Relaxed structures from a DFT study of AlCl3 adsorbed on Si0.5Ge0.5(100)-(2×1), with one Cl on each dimer atom

They can include metastable forms and reference structures, such as a clean host or a free molecule. Learned potentials proposed many of the starting structures, and made any amorphous part.

A slab (AlCl11Ge28H16Si28), relaxed in r2SCAN+rVV10 with the first 32 atoms held:
84
Lattice="11.0667 0 0 0 11.0667 0 0 0 32" pbc="T T F"
H 3.596 0.844 5.008
H 9.13 0.837 5.006
H 4.705 1.918 5.013
H 10.255 1.961 5.027
H 0.814 3.579 5.035
H 6.37 3.603 5.013
H 1.926 4.693 5.019
H 7.489 4.716 5.039
H 9.122 6.337 5.039
H 3.593 6.367 5
H 4.722 7.495 5.027
H 10.248 7.492 5.04
H 0.82 9.111 5.042
H 6.348 9.117 5.04
H 1.931 10.231 5.012
H 7.464 10.232 5.009
Ge 2.767 0 5.954
Ge 8.3 0 5.954
Si 0 2.767 5.954
Ge 5.533 2.767 5.954
Ge 2.767 5.533 5.954
Si 8.3 5.533 5.954
Si 0 8.3 5.954
Si 5.533 8.3 5.954
Si 1.383 1.383 7.337
Ge 6.917 1.383 7.337
Si 4.15 4.15 7.337
Ge 9.683 4.15 7.337
Si 1.383 6.917 7.337
Si 6.917 6.917 7.337
Ge 4.15 9.683 7.337
Ge 9.683 9.683 7.337
Si 2.725 2.805 8.668
Si 0.048 5.514 8.695
Ge 5.537 5.532 8.719
Ge 2.754 8.278 8.734
Si 8.258 8.303 8.682
Si 5.547 11.048 8.708
Ge 11.065 0.045 8.757
Ge 8.331 2.743 8.78
Ge 4.117 1.383 9.985
Ge 9.661 6.898 9.982
Si 1.366 4.126 10.12
Si 6.94 4.164 10.064
Si 1.396 9.696 10.052
Si 9.711 1.401 10.219
Ge 4.163 6.922 10.211
Ge 6.904 9.668 10.158
Ge 5.543 2.769 11.372
Si 8.286 5.544 11.371
Ge 11.052 8.319 11.362
Si 2.77 11.048 11.361
Si 0.031 2.772 11.565
Ge 2.723 5.492 11.593
Si 5.537 8.309 11.63
Ge 8.332 11.065 11.62
Si 1.43 1.283 12.803
Si 6.974 6.848 12.839
Si 4.093 9.767 12.842
Ge 6.834 1.425 12.947
Ge 4.234 4.109 12.931
Ge 9.651 4.234 12.866
Ge 1.29 6.965 12.92
Si 9.773 9.628 12.888
Ge 3.285 2.163 14.059
Si 6.044 5.114 14.138
Ge 8.812 7.785 14.088
Ge 2.245 8.875 14.101
Si 0.477 10.604 14.079
Si 5.04 0.404 14.155
Ge 7.769 3.335 14.157
Si 10.545 6.043 14.156
Cl 11.025 0.075 15.978
Cl 2.349 2.932 15.968
Cl 5.524 5.745 16.004
Cl 5.572 10.835 16.008
Cl 10.987 5.593 16.096
Cl 8.284 8.314 16.111
Cl 2.741 8.372 16.134
Cl 8.384 2.845 16.159
Cl 5.268 2.776 17.911
Al 3.227 2.361 18.152
Cl 2.724 0.339 18.339
Cl 2.049 3.773 19.154

A slab (AlCl11Ge28H16Si28), relaxed in r2SCAN+rVV10 with the first 32 atoms held:
84
Lattice="11.0667 0 0 0 11.0667 0 0 0 32" pbc="T T F"
H 3.596 0.844 5.008
H 9.13 0.837 5.006
H 4.705 1.918 5.013
H 10.255 1.961 5.027
H 0.814 3.579 5.035
H 6.37 3.603 5.013
H 1.926 4.693 5.019
H 7.489 4.716 5.039
H 9.122 6.337 5.039
H 3.593 6.367 5
H 4.722 7.495 5.027
H 10.248 7.492 5.04
H 0.82 9.111 5.042
H 6.348 9.117 5.04
H 1.931 10.231 5.012
H 7.464 10.232 5.009
Ge 2.767 0 5.954
Ge 8.3 0 5.954
Si 0 2.767 5.954
Ge 5.533 2.767 5.954
Ge 2.767 5.533 5.954
Si 8.3 5.533 5.954
Si 0 8.3 5.954
Si 5.533 8.3 5.954
Si 1.383 1.383 7.337
Ge 6.917 1.383 7.337
Si 4.15 4.15 7.337
Ge 9.683 4.15 7.337
Si 1.383 6.917 7.337
Si 6.917 6.917 7.337
Ge 4.15 9.683 7.337
Ge 9.683 9.683 7.337
Si 2.728 2.804 8.669
Si 0.051 5.513 8.695
Ge 5.538 5.528 8.719
Ge 2.755 8.274 8.732
Si 8.257 8.307 8.681
Si 5.547 11.05 8.711
Ge 11.061 0.047 8.755
Ge 8.327 2.744 8.781
Ge 4.122 1.388 9.993
Ge 9.664 6.902 9.973
Si 1.392 9.694 10.04
Si 1.37 4.124 10.122
Si 6.938 4.162 10.072
Si 9.706 1.402 10.22
Ge 4.165 6.916 10.21
Ge 6.905 9.672 10.161
Si 2.763 11.042 11.346
Ge 5.546 2.769 11.398
Si 8.292 5.55 11.36
Ge 11.053 8.321 11.357
Ge 8.325 0.006 11.633
Si 0.028 2.772 11.561
Ge 2.732 5.484 11.6
Si 5.54 8.305 11.623
Si 1.426 1.275 12.789
Si 6.98 6.846 12.829
Si 4.088 9.763 12.82
Ge 9.648 4.239 12.856
Ge 1.294 6.964 12.909
Si 9.772 9.63 12.886
Ge 6.834 1.432 12.987
Ge 4.241 4.111 12.966
Ge 3.277 2.145 14.056
Si 10.549 6.048 14.143
Ge 8.818 7.784 14.081
Ge 2.247 8.871 14.089
Si 0.484 10.594 14.072
Si 5.036 0.368 14.163
Ge 7.788 3.351 14.186
Si 6.048 5.144 14.167
Cl 2.147 2.892 15.892
Cl 5.493 5.982 15.943
Cl 5.575 10.596 15.934
Cl 0.006 0.017 15.997
Cl 8.616 2.832 16.108
Cl 11.001 5.64 16.092
Cl 8.346 8.3 16.123
Cl 2.689 8.396 16.143
Cl 5.374 2.743 16.954
Al 3.45 2.626 17.838
Cl 2.919 0.71 18.488
Cl 2.82 4.295 18.925

A slab (AlCl11Ge28H16Si28), relaxed in r2SCAN+rVV10 with the first 32 atoms held:
84
Lattice="11.0667 0 0 0 11.0667 0 0 0 32" pbc="T T F"
H 3.596 0.844 5.008
H 9.13 0.837 5.006
H 4.705 1.918 5.013
H 10.255 1.961 5.027
H 0.814 3.579 5.035
H 6.37 3.603 5.013
H 1.926 4.693 5.019
H 7.489 4.716 5.039
H 9.122 6.337 5.039
H 3.593 6.367 5
H 4.722 7.495 5.027
H 10.248 7.492 5.04
H 0.82 9.111 5.042
H 6.348 9.117 5.04
H 1.931 10.231 5.012
H 7.464 10.232 5.009
Ge 2.767 0 5.954
Ge 8.3 0 5.954
Si 0 2.767 5.954
Ge 5.533 2.767 5.954
Ge 2.767 5.533 5.954
Si 8.3 5.533 5.954
Si 0 8.3 5.954
Si 5.533 8.3 5.954
Si 1.383 1.383 7.337
Ge 6.917 1.383 7.337
Si 4.15 4.15 7.337
Ge 9.683 4.15 7.337
Si 1.383 6.917 7.337
Si 6.917 6.917 7.337
Ge 4.15 9.683 7.337
Ge 9.683 9.683 7.337
Si 2.728 2.804 8.67
Si 0.051 5.513 8.695
Ge 5.538 5.528 8.72
Ge 2.755 8.274 8.732
Si 8.257 8.306 8.681
Si 5.547 11.051 8.71
Ge 11.061 0.046 8.755
Ge 8.327 2.744 8.781
Ge 4.121 1.388 9.993
Ge 9.664 6.901 9.974
Si 1.392 9.694 10.041
Si 1.369 4.125 10.122
Si 6.937 4.162 10.072
Si 9.706 1.402 10.221
Ge 4.165 6.916 10.211
Ge 6.904 9.672 10.16
Si 2.763 11.043 11.347
Ge 5.544 2.771 11.398
Si 8.292 5.549 11.362
Ge 11.052 8.321 11.357
Ge 8.325 0.006 11.632
Si 0.028 2.772 11.562
Ge 2.731 5.485 11.601
Si 5.539 8.306 11.624
Si 1.428 1.276 12.79
Si 6.981 6.847 12.83
Si 4.088 9.764 12.823
Ge 9.648 4.239 12.858
Ge 1.293 6.965 12.91
Si 9.772 9.63 12.885
Ge 6.833 1.432 12.984
Ge 4.239 4.112 12.967
Ge 3.276 2.147 14.061
Si 10.548 6.048 14.145
Ge 8.818 7.786 14.082
Ge 2.246 8.873 14.09
Si 0.483 10.596 14.072
Si 5.037 0.371 14.165
Ge 7.786 3.35 14.185
Si 6.048 5.143 14.165
Cl 2.148 2.895 15.897
Cl 5.504 5.968 15.949
Cl 5.588 10.607 15.936
Cl -0.001 0.02 15.995
Cl 8.594 2.836 16.116
Cl 10.998 5.639 16.094
Cl 8.346 8.302 16.124
Cl 2.694 8.399 16.143
Cl 5.352 2.742 17.027
Al 3.414 2.567 17.864
Cl 2.888 0.627 18.442
Cl 2.731 4.192 18.985

A slab (AlCl11Ge28H16Si28), relaxed in r2SCAN+rVV10 with the first 32 atoms held:
84
Lattice="11.0667 0 0 0 11.0667 0 0 0 32" pbc="T T F"
H 3.596 0.844 5.008
H 9.13 0.837 5.006
H 4.705 1.918 5.013
H 10.255 1.961 5.027
H 0.814 3.579 5.035
H 6.37 3.603 5.013
H 1.926 4.693 5.019
H 7.489 4.716 5.039
H 9.122 6.337 5.039
H 3.593 6.367 5
H 4.722 7.495 5.027
H 10.248 7.492 5.04
H 0.82 9.111 5.042
H 6.348 9.117 5.04
H 1.931 10.231 5.012
H 7.464 10.232 5.009
Ge 2.767 0 5.954
Ge 8.3 0 5.954
Si 0 2.767 5.954
Ge 5.533 2.767 5.954
Ge 2.767 5.533 5.954
Si 8.3 5.533 5.954
Si 0 8.3 5.954
Si 5.533 8.3 5.954
Si 1.383 1.383 7.337
Ge 6.917 1.383 7.337
Si 4.15 4.15 7.337
Ge 9.683 4.15 7.337
Si 1.383 6.917 7.337
Si 6.917 6.917 7.337
Ge 4.15 9.683 7.337
Ge 9.683 9.683 7.337
Si 2.725 2.805 8.668
Si 0.048 5.513 8.697
Ge 5.536 5.534 8.717
Ge 2.752 8.281 8.734
Si 8.258 8.302 8.682
Si 5.546 11.047 8.71
Ge 0.001 0.043 8.758
Ge 8.332 2.742 8.777
Ge 4.112 1.38 9.986
Ge 9.663 6.901 9.984
Si 1.367 4.126 10.122
Si 6.938 4.162 10.058
Si 1.401 9.7 10.059
Si 9.712 1.402 10.216
Ge 4.162 6.925 10.209
Ge 6.904 9.665 10.159
Ge 5.54 2.77 11.362
Si 8.284 5.54 11.366
Ge 11.056 8.321 11.367
Si 2.769 11.053 11.376
Si 0.033 2.767 11.565
Ge 2.726 5.497 11.591
Si 5.533 8.309 11.632
Ge 8.336 11.062 11.616
Si 1.43 1.293 12.819
Si 6.978 6.849 12.836
Ge 6.822 1.412 12.929
Ge 4.213 4.088 12.924
Ge 9.657 4.239 12.859
Ge 1.292 6.966 12.925
Si 9.774 9.63 12.892
Si 4.102 9.771 12.855
Si 5.006 0.449 14.146
Ge 3.255 2.183 14.114
Ge 7.789 3.301 14.139
Si 6.057 5.072 14.083
Ge 8.811 7.786 14.089
Ge 2.248 8.879 14.102
Si 0.48 10.607 14.084
Si 10.547 6.041 14.162
Cl 11.056 0.056 16
Cl 5.413 5.791 15.959
Cl 2.643 2.732 16.105
Cl 8.37 2.782 16.141
Cl 11.001 5.551 16.087
Cl 2.753 8.393 16.144
Cl 8.218 8.352 16.084
Cl 5.485 11.01 16.063
Cl 5.487 3.037 18.35
Al 5.995 5.056 18.406
Cl 8.007 5.582 18.508
Cl 4.576 6.418 19.101

A slab (AlCl11Ge28H16Si28), relaxed in r2SCAN+rVV10 with the first 32 atoms held:
84
Lattice="11.0667 0 0 0 11.0667 0 0 0 32" pbc="T T F"
H 3.596 0.844 5.008
H 9.13 0.837 5.006
H 4.705 1.918 5.013
H 10.255 1.961 5.027
H 0.814 3.579 5.035
H 6.37 3.603 5.013
H 1.926 4.693 5.019
H 7.489 4.716 5.039
H 9.122 6.337 5.039
H 3.593 6.367 5
H 4.722 7.495 5.027
H 10.248 7.492 5.04
H 0.82 9.111 5.042
H 6.348 9.117 5.04
H 1.931 10.231 5.012
H 7.464 10.232 5.009
Ge 2.767 0 5.954
Ge 8.3 0 5.954
Si 0 2.767 5.954
Ge 5.533 2.767 5.954
Ge 2.767 5.533 5.954
Si 8.3 5.533 5.954
Si 0 8.3 5.954
Si 5.533 8.3 5.954
Si 1.383 1.383 7.337
Ge 6.917 1.383 7.337
Si 4.15 4.15 7.337
Ge 9.683 4.15 7.337
Si 1.383 6.917 7.337
Si 6.917 6.917 7.337
Ge 4.15 9.683 7.337
Ge 9.683 9.683 7.337
Si 2.724 2.805 8.668
Si 0.047 5.513 8.695
Ge 5.535 5.534 8.718
Ge 2.753 8.28 8.736
Si 8.258 8.302 8.682
Si 5.546 11.048 8.708
Ge 0.001 0.043 8.758
Ge 8.332 2.741 8.779
Ge 4.115 1.383 9.983
Ge 9.661 6.897 9.984
Si 1.364 4.128 10.121
Si 6.934 4.159 10.058
Si 1.403 9.703 10.06
Si 9.713 1.399 10.218
Ge 4.162 6.924 10.212
Ge 6.904 9.666 10.156
Ge 5.537 2.77 11.366
Si 8.283 5.535 11.366
Ge 11.058 8.316 11.364
Si 2.774 11.058 11.374
Si 0.032 2.768 11.564
Ge 2.725 5.495 11.592
Si 5.535 8.314 11.632
Ge 8.331 11.062 11.618
Si 1.435 1.298 12.815
Si 6.965 6.835 12.834
Ge 6.828 1.417 12.934
Ge 4.218 4.099 12.925
Ge 9.644 4.225 12.862
Ge 1.299 6.974 12.928
Si 9.784 9.635 12.888
Si 4.101 9.774 12.855
Ge 8.839 7.752 14.038
Si 5.006 0.456 14.141
Ge 3.263 2.19 14.11
Ge 7.755 3.324 14.146
Si 6.029 5.093 14.126
Ge 2.252 8.889 14.113
Si 0.481 10.623 14.086
Si 10.582 5.997 14.169
Cl 11.013 0.153 15.962
Cl 0.023 5.42 16.048
Cl 5.514 5.647 16.019
Cl 7.983 8.543 15.971
Cl 2.719 2.694 16.135
Cl 2.814 8.395 16.132
Cl 5.459 11.056 16.076
Cl 8.262 2.828 16.178
Cl 10.802 8.381 18.116
Al 8.757 7.943 18.207
Cl 8.252 5.917 18.348
Cl 7.492 9.339 19.122
